Relaxed surfaces of La2Si7C5N4F2 (Cmc21)

Miller indices refer to the conventional cell with roughly a = 34.9 Å, b = 5.3 Å, c = 5.0 Å. A slab's termination, or an adsorbate's site, needn't be the most stable one. Unless it was free, the lattice is the bulk crystal's, which may come from another functional.

A (100) slab (10 C, 4 F, 4 La, 8 N and 14 Si atoms), relaxed in r2SCAN:
40
Lattice="5.0018 0 0 0 5.3032 0 0 0 33.1346" pbc="T T F"
F 1.275 2.639 8.055
F 3.783 5.286 8.096
La 2.532 1.347 9.55
La 0.023 3.917 9.563
N 0.033 1.369 10.366
N 2.524 3.945 10.365
Si 4.715 0.872 11.947
Si 2.214 4.439 11.947
N 2.913 0.779 12.157
N 0.413 4.533 12.156
C 0.376 1.797 13.449
C 2.878 3.514 13.448
Si 2.263 1.748 13.481
Si 4.764 3.564 13.482
C 2.868 0.885 15.031
Si 4.756 0.901 15.018
C 0.367 4.427 15.031
Si 2.255 4.412 15.018
C 0.37 1.777 16.567
Si 2.254 1.763 16.567
C 2.871 3.535 16.567
Si 4.755 3.549 16.567
C 2.868 0.885 18.103
Si 4.756 0.901 18.116
C 0.367 4.427 18.103
Si 2.255 4.412 18.117
Si 2.263 1.748 19.654
C 0.376 1.797 19.686
C 2.878 3.514 19.686
Si 4.764 3.564 19.653
N 2.913 0.779 20.977
N 0.413 4.533 20.978
Si 4.715 0.872 21.188
Si 2.214 4.439 21.188
N 0.033 1.369 22.768
N 2.524 3.945 22.77
La 2.532 1.347 23.585
La 0.023 3.917 23.572
F 3.783 5.286 25.039
F 1.275 2.639 25.08

A (100) slab (10 C, 4 F, 4 La, 8 N and 14 Si atoms), relaxed in r2SCAN with the first 20 atoms held:
40
Lattice="5.0018 0 0 0 5.3032 0 0 0 31.5168" pbc="T T F"
C 0.373 1.773 12.442
Si 2.257 1.758 12.442
C 2.874 3.53 12.442
Si 4.758 3.545 12.442
C 2.871 0.88 13.977
Si 4.759 0.896 13.991
C 0.37 4.423 13.977
Si 2.258 4.407 13.991
Si 2.267 1.743 15.527
Si 4.768 3.561 15.527
C 0.38 1.794 15.562
C 2.881 3.509 15.562
N 2.918 0.773 16.848
N 0.417 4.531 16.848
Si 4.718 0.868 17.063
Si 2.217 4.435 17.063
N 0.026 1.356 18.65
N 2.527 3.947 18.65
La 2.521 1.366 19.444
La 0.02 3.937 19.444
Si 4.688 0.842 7.859
Si 2.187 4.462 7.859
N 2.939 0.728 8.053
N 0.438 4.575 8.053
Si 2.268 1.736 9.346
C 0.386 1.808 9.326
C 2.887 3.496 9.326
Si 4.769 3.567 9.346
C 2.872 0.878 10.894
Si 4.758 0.896 10.901
C 0.372 4.425 10.894
Si 2.257 4.407 10.901
F 1.267 0 21.101
F 3.768 0 21.101
F 1.266 2.651 21.153
F 3.766 2.652 21.153
La 0.016 1.298 22.92
La 2.516 4.006 22.92
N 2.52 1.175 23.5
N 0.02 4.129 23.5

A (100) slab (10 C, 4 F, 4 La, 8 N and 14 Si atoms), relaxed in r2SCAN with the first 20 atoms held:
40
Lattice="5.0018 0 0 0 5.3032 0 0 0 31.5168" pbc="T T F"
C 0.373 1.773 12.442
Si 2.257 1.758 12.442
C 2.874 3.53 12.442
Si 4.758 3.545 12.442
C 2.871 0.88 13.977
Si 4.759 0.896 13.991
C 0.37 4.423 13.977
Si 2.258 4.407 13.991
Si 2.267 1.743 15.527
Si 4.768 3.561 15.527
C 0.38 1.794 15.562
C 2.881 3.509 15.562
N 2.918 0.773 16.848
N 0.417 4.531 16.848
Si 4.718 0.868 17.063
Si 2.217 4.435 17.063
N 0.026 1.356 18.65
N 2.527 3.947 18.65
La 2.521 1.366 19.444
La 0.02 3.937 19.444
Si 4.688 0.841 7.858
Si 2.187 4.463 7.858
N 2.939 0.729 8.052
N 0.438 4.574 8.052
Si 2.268 1.737 9.346
C 0.386 1.807 9.326
C 2.887 3.496 9.326
Si 4.769 3.566 9.346
C 2.873 0.879 10.894
Si 4.758 0.896 10.901
C 0.372 4.424 10.894
Si 2.257 4.407 10.901
F 1.266 0 21.114
F 3.767 0 21.114
F 1.266 2.651 21.141
F 3.767 2.652 21.141
La 0.016 1.312 22.921
La 2.517 3.991 22.921
N 2.515 1.293 23.501
N 0.015 4.01 23.501
